Relaxed crystal structures

BeB12C2 (R-3m), relaxed in r2SCAN:
{"group": "R-3m", "cell": {"a": 5.593, "c": 12.321}, "sites": [["Be", "3a", 0, 0, 0], ["B", "18h", 0.1099, 0.8901, 0.3872], ["B", "18h", 0.1611, 0.8389, 0.1421], ["C", "6c", 0, 0, 0.1347]]}

BeB12C2 (R-3m), no spin, relaxed in r2SCAN:
{"group": "R-3m", "cell": {"a": 5.592, "c": 12.338}, "sites": [["Be", "3a", 0, 0, 0], ["B", "18h", 0.1096, 0.8904, 0.387], ["B", "18h", 0.1605, 0.8395, 0.1427], ["C", "6c", 0, 0, 0.1347]]}
